Relaxed structures: P63mc MgTe(10-10) on I-42m Zr3GeO8(001)

3 cells of MgTe(10-10) on 4 of Zr3GeO8(001), with [0001] along [110]; the film is strained by +3.7% and −4.7% in the plane and +0.2% along its normal. The learned potential PET-MAD placed the film on the substrate, for up to three pairs of terminations. DFT then relaxed up to 6 Å on each side of the interface, with the rest of the substrate held and the rest of the film rigid, and the same atoms of each slab alone.

The interface (16 Ge, 30 Mg, 128 O, 30 Te and 48 Zr atoms), relaxed in r2SCAN+rVV10:
252
Lattice="5.0088 5.0088 0 -10.0177 10.0177 0 0 0 53.76" pbc="T T F"
O 1.334 1.342 7.18
O -1.346 3.671 7.179
O 3.663 3.671 7.179
O -3.675 6.351 7.18
O 1.334 6.351 7.18
O -6.355 8.68 7.179
O -1.346 8.68 7.179
O -3.675 11.36 7.18
Ge 2.499 2.505 7.886
Ge -2.51 7.514 7.886
Ge 2.499 7.514 7.886
Ge -2.51 12.523 7.886
Zr -0.006 5.011 8.116
Zr 5.003 5.011 8.116
Zr -5.014 10.02 8.116
Zr -0.006 10.02 8.116
O 1.418 3.585 8.848
O -1.429 6.434 8.847
O 3.58 6.434 8.847
O -3.591 8.594 8.848
O 1.418 8.594 8.848
O -6.438 11.442 8.847
O -1.429 11.442 8.847
O -3.591 13.602 8.848
O 0.961 0.966 9.782
O -0.971 4.044 9.781
O 4.038 4.044 9.781
O -4.048 5.975 9.782
O 0.961 5.975 9.782
O -5.98 9.053 9.781
O -0.971 9.053 9.781
O -4.048 10.984 9.782
Zr -0.002 2.507 10.672
Zr -2.508 5.012 10.672
Zr 2.501 5.012 10.672
Zr -5.01 7.516 10.672
Zr -0.002 7.516 10.672
Zr -7.517 10.021 10.672
Zr -2.508 10.021 10.672
Zr -5.01 12.525 10.672
O -1.531 1.532 11.602
O -3.479 3.48 11.601
O 1.53 3.48 11.601
O -6.539 6.541 11.602
O -1.531 6.541 11.602
O -8.488 8.489 11.601
O -3.479 8.489 11.601
O -6.539 11.55 11.602
O 1.069 1.069 12.364
O -1.069 3.94 12.364
O 3.94 3.94 12.364
O -3.94 6.078 12.364
O 1.069 6.078 12.364
O -6.078 8.949 12.364
O -1.069 8.949 12.364
O -3.94 11.087 12.364
Ge 0 0 13.301
Zr -2.504 2.504 13.301
Zr 2.504 2.504 13.301
Ge -5.009 5.009 13.301
Ge 0 5.009 13.301
Zr -7.513 7.513 13.301
Zr -2.504 7.513 13.301
Ge -5.009 10.018 13.301
O -1.069 1.069 14.238
O -3.94 3.94 14.238
O 1.069 3.94 14.238
O -6.078 6.078 14.238
O -1.069 6.078 14.238
O -8.949 8.949 14.238
O -3.94 8.949 14.238
O -6.078 11.087 14.238
O 1.519 1.519 14.963
O -1.519 3.49 14.963
O 3.49 3.49 14.963
O -3.49 6.528 14.963
O 1.519 6.528 14.963
O -6.528 8.499 14.963
O -1.519 8.499 14.963
O -3.49 11.537 14.963
Zr 0 2.504 15.915
Zr -2.504 5.009 15.915
Zr 2.504 5.009 15.915
Zr -5.009 7.513 15.915
Zr 0 7.513 15.915
Zr -7.513 10.018 15.915
Zr -2.504 10.018 15.915
Zr -5.009 12.522 15.915
O -0.985 0.985 16.867
O -4.023 4.023 16.867
O 0.985 4.023 16.867
O -5.994 5.994 16.867
O -0.986 5.994 16.867
O -9.032 9.032 16.867
O -4.023 9.032 16.867
O -5.994 11.003 16.867
O 1.435 1.435 17.591
O -1.435 3.573 17.591
O 3.573 3.573 17.591
O -3.573 6.444 17.591
O 1.435 6.444 17.591
O -6.444 8.582 17.591
O -1.435 8.582 17.591
O -3.573 11.453 17.591
Zr 0 0 18.529
Ge -2.504 2.504 18.529
Ge 2.504 2.504 18.529
Zr -5.009 5.009 18.529
Zr 0 5.009 18.529
Ge -7.513 7.513 18.529
Ge -2.504 7.513 18.529
Zr -5.009 10.018 18.529
O -1.435 1.435 19.465
O -3.573 3.573 19.465
O 1.435 3.573 19.465
O -6.444 6.444 19.465
O -1.435 6.444 19.465
O -8.582 8.582 19.465
O -3.573 8.582 19.465
O -6.444 11.453 19.465
O 0.986 0.986 20.19
O -0.986 4.023 20.19
O 4.023 4.023 20.19
O -4.023 5.994 20.19
O 0.985 5.994 20.19
O -5.994 9.032 20.19
O -0.986 9.032 20.19
O -4.023 11.003 20.19
Zr 0 2.504 21.142
Zr -2.504 5.009 21.142
Zr 2.504 5.009 21.142
Zr -5.009 7.513 21.142
Zr 0 7.513 21.142
Zr -7.513 10.018 21.142
Zr -2.504 10.018 21.142
Zr -5.009 12.522 21.142
O 1.541 3.481 22.071
O -6.516 6.516 22.101
O -1.516 6.519 22.087
O 3.493 6.517 22.108
O -3.475 8.487 22.068
O 1.526 8.49 22.087
O -6.52 11.535 22.102
O -3.483 13.489 22.069
O 1.065 1.095 22.803
O -1.074 3.926 22.818
O -3.937 6.091 22.849
O -1.063 8.918 22.831
O -6.102 8.95 22.817
O -3.921 11.084 22.843
O 1.078 6.087 22.852
O -6.079 13.948 22.881
Ge -0.007 5.006 23.742
Ge -5.022 10.021 23.732
Ge -0.004 10.008 23.742
Ge 0.005 0.026 23.754
Zr -2.488 7.521 23.764
Zr 2.485 7.49 23.779
Zr -7.485 12.533 23.77
Zr -2.519 12.495 23.776
O -3.923 3.942 24.648
O 1.105 3.941 24.614
O -3.939 8.919 24.593
O -8.899 8.965 24.6
O 3.917 6.049 24.713
O -1.046 6.111 24.657
O -1.126 11.01 24.671
O -6.033 11.118 24.681
O -8.507 11.525 25.339
O -1.529 3.503 25.377
O -6.478 8.464 25.412
O -3.469 6.579 25.491
O -1.504 8.49 25.552
O -3.451 11.568 25.627
O 1.512 6.512 25.679
O -6.409 13.526 25.813
Zr 0.067 2.585 26.208
Zr -7.639 9.913 26.196
Zr -2.597 4.936 26.278
Zr -4.84 7.789 26.338
Zr -0.126 7.385 26.533
Zr -2.25 10.144 26.46
Zr 2.571 5.069 26.628
Zr -5.083 12.266 26.663
O 1.18 3.737 27.247
O -3.936 9.278 27.207
O -1.154 5.848 27.273
O -6.426 10.908 27.305
O -5.763 6.252 27.367
O -8.759 8.84 27.433
O 1.024 8.989 27.369
O -1.007 1.434 27.465
Mg -4.788 5.233 28.907
Te -1.717 8.392 29.221
Mg -8.071 8.856 29.342
Mg -1.166 2.106 29.37
Te 1.803 5.405 29.607
Te -4.859 11.908 29.687
Te -2.455 4.397 30.442
Te -5.764 7.601 30.424
Te 1.052 1.112 30.623
Mg -3.847 9.534 30.64
Mg 2.914 3.115 30.716
Mg -0.549 6.339 30.678
Mg -2.937 3.857 33.157
Mg -6.283 7.18 33.152
Mg 0.411 0.52 33.259
Te 0.103 6.905 33.3
Te -3.231 10.207 33.268
Te 3.468 3.585 33.366
Te -0.742 2.707 34.513
Mg 1.209 4.655 34.539
Te -4.082 6.046 34.513
Mg -2.13 7.994 34.539
Te -7.421 9.386 34.513
Mg -5.469 11.334 34.539
Mg -1.299 2.151 37.184
Te 1.763 5.207 37.21
Mg -4.638 5.49 37.184
Te -1.576 8.547 37.21
Mg -7.977 8.829 37.184
Te -4.915 11.886 37.21
Te 0.927 1.038 38.466
Mg 2.879 2.985 38.492
Te -2.412 4.377 38.466
Mg -0.461 6.325 38.492
Te -5.751 7.716 38.466
Mg -3.8 9.664 38.492
Mg 0.371 0.482 41.137
Mg -2.968 3.821 41.137
Mg -6.308 7.16 41.137
Te 3.433 3.538 41.163
Te 0.093 6.877 41.163
Te -3.246 10.216 41.163
Te -0.771 2.678 42.448
Mg 1.179 4.625 42.379
Te -4.11 6.018 42.448
Mg -2.16 7.964 42.379
Te -7.449 9.357 42.448
Mg -5.5 11.303 42.379
Te 1.75 5.189 45.06
Te -1.589 8.528 45.06
Te -4.928 11.867 45.06
Mg -1.262 2.182 45.203
Mg -4.601 5.521 45.203
Mg -7.94 8.86 45.203
Mg 2.549 2.647 45.763
Mg -0.79 5.987 45.763
Mg -4.13 9.326 45.763
Te 0.773 0.876 46.603
Te -2.566 4.215 46.603
Te -5.905 7.554 46.603

The strained slab of P63mc MgTe(10-10) alone (30 Mg and 30 Te atoms), relaxed in r2SCAN+rVV10:
60
Lattice="5.0088 5.0088 0 -10.0177 10.0177 0 0 0 30.72" pbc="T T F"
Te 1.601 5.001 6.594
Te -1.739 8.339 6.595
Te -5.077 11.679 6.594
Mg -1.632 1.764 7.434
Mg -4.973 5.103 7.435
Mg -8.31 8.443 7.433
Mg 2.904 2.967 7.992
Mg -0.435 6.305 7.993
Mg -3.775 9.644 7.993
Te 0.908 0.965 8.137
Te -2.432 4.305 8.137
Te -5.773 7.644 8.138
Mg 0.332 0.399 10.817
Te 3.395 3.457 10.751
Mg -3.007 3.738 10.817
Te 0.056 6.797 10.752
Mg -6.347 7.077 10.817
Te -3.284 10.136 10.752
Te -0.752 2.653 12.035
Te -4.091 5.992 12.035
Te -7.431 9.331 12.035
Mg 1.199 4.601 12.062
Mg -2.14 7.94 12.062
Mg -5.479 11.279 12.062
Mg -1.309 2.097 14.707
Te 1.753 5.153 14.733
Mg -4.648 5.436 14.707
Te -1.586 8.492 14.733
Mg -7.987 8.775 14.707
Te -4.926 11.831 14.733
Te 0.917 0.983 15.988
Mg 2.869 2.931 16.015
Te -2.422 4.322 15.988
Mg -0.47 6.27 16.015
Te -5.761 7.661 15.988
Mg -3.81 9.609 16.015
Mg 0.361 0.427 18.66
Te 3.423 3.483 18.686
Mg -2.978 3.766 18.66
Te 0.083 6.823 18.686
Mg -6.318 7.105 18.66
Te -3.256 10.162 18.686
Mg 1.169 4.57 19.901
Mg -2.17 7.91 19.901
Mg -5.51 11.249 19.901
Te -0.781 2.624 19.971
Te -4.12 5.963 19.971
Te -7.459 9.302 19.971
Te 1.74 5.134 22.583
Te -1.599 8.474 22.583
Te -4.938 11.813 22.583
Mg -1.272 2.127 22.726
Mg -4.611 5.467 22.726
Mg -7.95 8.806 22.726
Mg 2.539 2.593 23.286
Mg -0.8 5.932 23.286
Mg -4.139 9.271 23.286
Te 0.763 0.821 24.126
Te -2.576 4.16 24.126
Te -5.915 7.499 24.126

The interface (16 Ge, 30 Mg, 128 O, 30 Te and 48 Zr atoms), relaxed in r2SCAN+rVV10:
252
Lattice="5.0088 5.0088 0 -10.0177 10.0177 0 0 0 53.76" pbc="T T F"
O 1.163 1.177 7.218
O -1.17 3.853 7.219
O 3.839 3.853 7.219
O -3.845 6.186 7.218
O 1.164 6.186 7.218
O -6.179 8.861 7.219
O -1.17 8.862 7.219
O -3.845 11.195 7.218
Zr -0.005 2.514 8.176
Zr -2.511 5.018 8.175
Zr 2.498 5.018 8.175
Zr -5.014 7.523 8.176
Zr -0.005 7.523 8.176
Zr -7.52 10.027 8.175
Zr -2.511 10.027 8.175
Zr -5.014 12.532 8.176
O -1.504 1.508 9.068
O -3.507 3.511 9.066
O 1.502 3.511 9.066
O -6.513 6.516 9.068
O -1.504 6.516 9.068
O -8.515 8.52 9.066
O -3.507 8.52 9.066
O -6.513 11.525 9.068
O 1.074 1.077 9.893
O -1.073 3.934 9.893
O 3.936 3.934 9.893
O -3.935 6.085 9.893
O 1.074 6.085 9.893
O -6.082 8.943 9.893
O -1.073 8.943 9.893
O -3.935 11.094 9.893
Ge 0 0 10.804
Zr -2.505 2.506 10.78
Zr 2.503 2.506 10.78
Ge -5.009 5.009 10.804
Ge 0 5.009 10.804
Zr -7.514 7.514 10.78
Zr -2.505 7.514 10.78
Ge -5.009 10.018 10.804
O -1.078 1.078 11.716
O -3.929 3.932 11.717
O 1.079 3.932 11.717
O -6.087 6.087 11.716
O -1.078 6.087 11.716
O -8.938 8.941 11.717
O -3.929 8.941 11.717
O -6.087 11.096 11.716
O 1.519 1.519 12.46
O -1.519 3.49 12.46
O 3.49 3.49 12.46
O -3.49 6.528 12.46
O 1.519 6.528 12.46
O -6.528 8.499 12.46
O -1.519 8.499 12.46
O -3.49 11.537 12.46
Zr 0 2.504 13.411
Zr -2.504 5.009 13.411
Zr 2.504 5.009 13.411
Zr -5.009 7.513 13.411
Zr 0 7.513 13.411
Zr -7.513 10.018 13.411
Zr -2.504 10.018 13.411
Zr -5.009 12.522 13.411
O -0.985 0.985 14.363
O -4.023 4.023 14.363
O 0.985 4.023 14.363
O -5.994 5.994 14.363
O -0.986 5.994 14.363
O -9.032 9.032 14.363
O -4.023 9.032 14.363
O -5.994 11.003 14.363
O 1.435 1.435 15.088
O -1.435 3.573 15.088
O 3.573 3.573 15.088
O -3.573 6.444 15.088
O 1.435 6.444 15.088
O -6.444 8.582 15.088
O -1.435 8.582 15.088
O -3.573 11.453 15.088
Zr 0 0 16.025
Ge -2.504 2.504 16.025
Ge 2.504 2.504 16.025
Zr -5.009 5.009 16.025
Zr 0 5.009 16.025
Ge -7.513 7.513 16.025
Ge -2.504 7.513 16.025
Zr -5.009 10.018 16.025
O -1.435 1.435 16.962
O -3.573 3.573 16.962
O 1.435 3.573 16.962
O -6.444 6.444 16.962
O -1.435 6.444 16.962
O -8.582 8.582 16.962
O -3.573 8.582 16.962
O -6.444 11.453 16.962
O 0.986 0.986 17.687
O -0.986 4.023 17.687
O 4.023 4.023 17.687
O -4.023 5.994 17.687
O 0.985 5.994 17.687
O -5.994 9.032 17.687
O -0.986 9.032 17.687
O -4.023 11.003 17.687
Zr 0 2.504 18.638
Zr -2.504 5.009 18.638
Zr 2.504 5.009 18.638
Zr -5.009 7.513 18.638
Zr 0 7.513 18.638
Zr -7.513 10.018 18.638
Zr -2.504 10.018 18.638
Zr -5.009 12.522 18.638
O -1.519 1.519 19.59
O -3.49 3.49 19.59
O 1.519 3.49 19.59
O -6.528 6.528 19.59
O -1.519 6.528 19.59
O -8.499 8.499 19.59
O -3.49 8.499 19.59
O -6.528 11.537 19.59
O 1.069 1.069 20.315
O -1.069 3.94 20.315
O 3.94 3.94 20.315
O -3.94 6.078 20.315
O 1.069 6.078 20.315
O -6.078 8.949 20.315
O -1.069 8.949 20.315
O -3.94 11.087 20.315
Ge 0 0 21.252
Zr -2.504 2.504 21.252
Zr 2.504 2.504 21.252
Ge -5.009 5.009 21.252
Ge 0 5.009 21.252
Zr -7.513 7.513 21.252
Zr -2.504 7.513 21.252
Ge -5.009 10.018 21.252
O 1.09 3.956 22.176
O -1.051 6.098 22.172
O 3.936 6.069 22.184
O -3.942 8.944 22.169
O 1.06 8.943 22.183
O -8.941 8.956 22.173
O -6.086 11.081 22.174
O -1.077 11.093 22.157
O -1.499 3.507 22.886
O -3.478 6.53 22.937
O -1.534 8.506 22.919
O -3.494 11.542 22.913
O -6.513 13.49 22.925
O 1.527 1.536 22.965
O 1.548 6.554 23.009
O -6.543 8.484 22.975
Zr 2.536 4.979 23.837
Zr -0.027 7.555 23.845
Zr -2.512 10.038 23.845
Zr -0.007 2.529 23.888
Zr -2.497 5.009 23.874
Zr -4.995 7.517 23.915
Zr -7.506 10.023 23.91
Zr -4.994 12.501 23.866
O -0.936 10.91 24.733
O 1.002 4.085 24.788
O -0.92 5.991 24.77
O 3.98 6.011 24.811
O 1.034 8.97 24.802
O -4.013 9.079 24.767
O -5.953 10.993 24.782
O -4.079 14.057 24.784
O -1.361 3.615 25.457
O -3.587 6.42 25.592
O -3.541 11.48 25.643
O 1.404 1.414 25.652
O 3.508 3.604 25.672
O -1.362 8.489 25.665
O -6.371 8.576 25.668
O 1.433 6.471 25.996
Zr -0.007 5.046 26.412
Zr 4.949 4.983 26.428
Zr -0.019 9.953 26.464
Zr -4.931 10.06 26.509
Ge -2.393 2.662 26.57
Ge -7.428 7.476 26.627
Ge -2.526 7.476 26.596
Ge -7.529 12.49 26.643
O -3.177 4.036 27.323
O -6.205 6.354 27.265
O -3.641 8.624 27.299
O -8.486 8.785 27.328
O -6.414 11.333 27.348
O -1.096 1.776 27.365
O 1.151 3.446 27.418
O -1.558 6.168 27.389
Mg 0.119 2.329 28.873
Mg -2.808 5.223 28.987
Te 3.699 4.53 29.215
Te -0.148 8.388 29.333
Mg -8.433 8.789 29.281
Te -3.658 11.09 29.297
Te -4.391 7.19 30.31
Mg 1.254 6.174 30.42
Te -0.789 4.242 30.541
Mg -2.424 9.012 30.726
Te -8.073 11.03 30.674
Mg -5.707 12.23 30.696
Mg -4.729 6.716 32.997
Mg -1.4 3.431 33.199
Te 1.675 6.464 33.154
Te -5.069 13.087 33.246
Te -1.715 9.791 33.293
Mg -8.148 10.04 33.281
Te 0.786 2.267 34.47
Mg 2.738 4.215 34.496
Te -2.553 5.606 34.47
Mg -0.602 7.554 34.496
Te -5.892 8.945 34.47
Mg -3.941 10.893 34.496
Mg 0.23 1.711 37.141
Mg -3.11 5.05 37.141
Mg -6.449 8.389 37.141
Te 3.292 4.767 37.167
Te -0.048 8.106 37.167
Te -3.387 11.446 37.167
Te -0.883 3.937 38.423
Mg 1.068 5.884 38.449
Te -4.223 7.276 38.423
Mg -2.271 9.224 38.449
Te -7.562 10.615 38.423
Mg -5.61 12.563 38.449
Mg -1.44 3.381 41.094
Te 1.622 6.437 41.12
Mg -4.779 6.72 41.094
Te -1.717 9.776 41.12
Mg -8.118 10.059 41.094
Te -5.057 13.115 41.12
Mg 2.707 4.185 42.336
Mg -0.632 7.524 42.336
Mg -3.971 10.863 42.336
Te 0.758 2.238 42.405
Te -2.581 5.577 42.405
Te -5.921 8.917 42.405
Te 3.279 4.749 45.017
Te -0.06 8.088 45.017
Te -3.4 11.427 45.017
Mg 0.267 1.742 45.16
Mg -3.073 5.081 45.16
Mg -6.412 8.42 45.16
Mg 0.738 5.546 45.72
Mg -2.601 8.886 45.72
Mg -5.94 12.225 45.72
Te -1.037 3.775 46.56
Te -4.377 7.114 46.56
Te -7.716 10.453 46.56
